Relaxed structures: P-3m1 MgAl2C2(0001) on R-3m Sb2Te3(0001)

7 cells of MgAl2C2(0001) on 4 of Sb2Te3(0001), with [41-50] along [1-210]; the film is strained by −3.8% and −3.8% in the plane and +1.7% along its normal. The learned potential PET-MAD placed the film on the substrate, for up to three pairs of terminations. DFT then relaxed up to 6 Å on each side of the interface, with the rest of the substrate held and the rest of the film rigid, and the same atoms of each slab alone.

The strained slab of P-3m1 MgAl2C2(0001) alone (56 Al, 56 C and 28 Mg atoms), relaxed in r2SCAN+rVV10:
140
Lattice="8.5641 0 0 -4.2821 7.4168 0 0 0 35.84" pbc="T T F"
Al 2.401 0.222 7.083
Al 5.46 1.282 7.083
Al -0.046 2.341 7.083
Al 3.013 3.401 7.083
Al -2.493 4.46 7.083
Al 0.566 5.52 7.083
Al 3.625 6.58 7.083
C 0.566 0.576 7.559
C 3.624 1.635 7.559
C 6.683 2.695 7.559
C 1.177 3.754 7.559
C 4.236 4.814 7.559
C -1.269 5.873 7.559
C 1.789 6.933 7.559
Mg 7.295 0.929 9.117
Mg 1.79 1.989 9.117
Mg 4.848 3.048 9.117
Mg -0.657 4.108 9.117
Mg 2.402 5.167 9.117
Mg -3.104 6.227 9.117
Mg -0.045 7.286 9.117
C 2.402 0.222 10.679
C 5.46 1.282 10.679
C -0.045 2.341 10.679
C 3.014 3.401 10.679
C -2.492 4.46 10.679
C 0.567 5.52 10.679
C 3.625 6.58 10.679
Al 0.567 0.576 11.166
Al 3.625 1.635 11.166
Al 6.684 2.695 11.166
Al 1.178 3.754 11.166
Al 4.237 4.814 11.166
Al -1.268 5.873 11.166
Al 1.79 6.933 11.166
Al 2.404 0.223 12.944
Al 5.462 1.282 12.944
Al -0.043 2.342 12.944
Al 3.015 3.401 12.944
Al -2.49 4.461 12.944
Al 0.568 5.52 12.944
Al 3.627 6.58 12.944
C 0.568 0.576 13.435
C 3.627 1.635 13.435
C 6.685 2.695 13.435
C 1.18 3.754 13.435
C 4.239 4.814 13.435
C -1.267 5.873 13.435
C 1.792 6.933 13.435
Mg 7.297 0.93 14.991
Mg 1.792 1.989 14.991
Mg 4.851 3.049 14.991
Mg -0.655 4.108 14.991
Mg 2.404 5.168 14.991
Mg -3.102 6.227 14.991
Mg -0.043 7.287 14.991
C 2.403 0.223 16.549
C 5.462 1.282 16.549
C -0.044 2.342 16.549
C 3.015 3.401 16.549
C -2.491 4.461 16.549
C 0.568 5.52 16.549
C 3.627 6.58 16.549
Al 0.568 0.576 17.038
Al 3.626 1.635 17.038
Al 6.685 2.695 17.038
Al 1.18 3.755 17.038
Al 4.238 4.814 17.038
Al -1.267 5.874 17.038
Al 1.791 6.933 17.038
Al 2.404 0.223 18.804
Al 5.462 1.282 18.804
Al -0.043 2.342 18.804
Al 3.015 3.401 18.804
Al -2.49 4.461 18.804
Al 0.568 5.52 18.804
Al 3.627 6.58 18.804
C 0.568 0.576 19.294
C 3.627 1.635 19.294
C 6.685 2.695 19.294
C 1.18 3.754 19.294
C 4.239 4.814 19.294
C -1.267 5.873 19.294
C 1.792 6.933 19.294
Mg 7.297 0.93 20.851
Mg 1.792 1.989 20.851
Mg 4.851 3.049 20.851
Mg -0.655 4.108 20.851
Mg 2.404 5.168 20.851
Mg -3.102 6.227 20.851
Mg -0.043 7.287 20.851
C 2.403 0.223 22.409
C 5.462 1.282 22.409
C -0.044 2.342 22.409
C 3.015 3.401 22.409
C -2.491 4.461 22.409
C 0.568 5.52 22.409
C 3.627 6.58 22.409
Al 0.568 0.576 22.898
Al 3.626 1.635 22.898
Al 6.685 2.695 22.898
Al 1.18 3.755 22.898
Al 4.238 4.814 22.898
Al -1.267 5.874 22.898
Al 1.791 6.933 22.898
Al 2.402 0.221 24.672
Al 5.461 1.281 24.672
Al -0.044 2.34 24.672
Al 3.014 3.4 24.672
Al -2.491 4.46 24.672
Al 0.567 5.519 24.672
Al 3.626 6.579 24.672
C 0.567 0.575 25.152
C 3.625 1.634 25.152
C 6.684 2.693 25.152
C 1.179 3.753 25.152
C 4.237 4.813 25.152
C -1.268 5.872 25.152
C 1.79 6.932 25.152
Mg 7.294 0.929 26.72
Mg 1.789 1.989 26.72
Mg 4.847 3.048 26.72
Mg -0.658 4.108 26.72
Mg 2.4 5.167 26.72
Mg -3.105 6.227 26.72
Mg -0.047 7.286 26.72
C 2.402 0.22 28.284
C 5.461 1.279 28.284
C -0.045 2.339 28.284
C 3.014 3.398 28.284
C -2.492 4.458 28.284
C 0.567 5.518 28.284
C 3.625 6.577 28.284
Al 0.566 0.573 28.766
Al 3.624 1.632 28.766
Al 6.683 2.692 28.766
Al 1.177 3.751 28.766
Al 4.236 4.811 28.766
Al -1.27 5.87 28.766
Al 1.789 6.93 28.766
